Relaxed structures: InAs0.5P0.5/In0.5625Al0.4375As on InP(001)

Each layer is strained to the substrate's lattice, and an alloy is one quasirandom cell.

A superlattice of the two layers (Al11As38In37P10), relaxed in r2SCAN:
96
Lattice="8.3226 0 0 0 8.3226 0 0 0 35.9973" pbc="T T T"
In 0.025 4.196 0.744
In 4.136 4.185 0.74
In 4.172 8.303 0.695
In 8.31 8.287 0.67
P 2.084 4.176 2.24
As 2.075 8.311 2.242
As 6.238 4.19 2.286
As 6.245 8.294 2.273
In 2.078 2.129 3.749
In 6.245 2.077 3.81
In 2.114 6.197 3.794
In 6.204 6.245 3.881
P 4.133 6.227 5.35
As 0.02 2.097 5.357
As 4.142 2.093 5.351
As 0.024 6.228 5.366
In 0.053 0.002 6.907
In 4.156 4.207 6.899
In 4.111 8.275 6.853
In 0.003 4.162 6.954
P 2.096 4.175 8.402
P 6.226 4.178 8.397
P 2.099 8.307 8.406
As 6.227 8.308 8.397
In 2.123 2.081 9.849
In 6.198 2.127 9.897
In 2.081 6.239 9.898
In 6.244 6.197 9.945
As 0.018 2.089 11.403
P 4.142 2.097 11.386
P 0.018 6.229 11.401
P 4.146 6.225 11.389
In 4.157 0.001 12.829
In 0.056 4.206 12.941
In 4.11 4.159 12.88
In 0.005 8.273 12.916
P 2.106 4.175 14.447
As 6.223 4.167 14.413
As 6.204 8.311 14.439
As 2.12 8.306 14.456
In 2.111 2.127 15.953
In 6.216 2.09 15.985
In 2.165 6.191 16
In 6.163 6.225 16.004
As 0.011 2.068 17.498
As 8.318 6.249 17.457
As 4.154 2.176 17.6
P 4.172 6.142 17.588
Al 4.179 4.214 18.99
In 8.299 4.176 19.019
In 4.172 8.272 19.026
In 8.308 8.302 19.059
As 2.184 4.264 20.426
As 6.133 4.167 20.504
As 2.088 8.228 20.6
As 6.23 0.001 20.661
Al 6.218 2.133 21.934
Al 2.096 6.188 21.939
Al 6.225 6.195 21.93
In 2.103 2.138 21.967
As 4.165 6.137 23.299
As 8.317 6.125 23.271
As 4.283 2.181 23.424
As 8.203 2.188 23.382
Al 4.195 4.197 24.81
Al 8.287 4.192 24.799
In 4.199 8.283 24.809
In 8.28 8.285 24.802
As 2.08 4.166 26.1
As 6.242 4.279 26.217
As 2.086 0.005 26.31
As 6.23 8.22 26.43
In 2.104 2.15 27.784
In 6.223 2.146 27.781
In 2.103 6.183 27.784
Al 6.226 6.187 27.78
As 8.213 6.213 29.192
As 0.001 2.097 29.314
As 4.278 6.116 29.282
As 4.166 2.198 29.401
Al 4.2 4.195 30.824
In 8.284 4.197 30.837
In 4.204 8.284 30.787
In 8.276 8.276 30.794
As 2.182 4.283 32.23
As 2.081 8.208 32.298
As 6.238 -0.001 32.444
As 6.139 4.165 32.362
In 2.088 2.102 33.699
Al 2.099 6.226 33.721
Al 6.229 2.105 33.752
Al 6.223 6.22 33.75
As 0.01 6.212 35.056
As 4.151 6.233 35.098
As 4.246 2.092 35.178
As 8.234 2.107 35.163
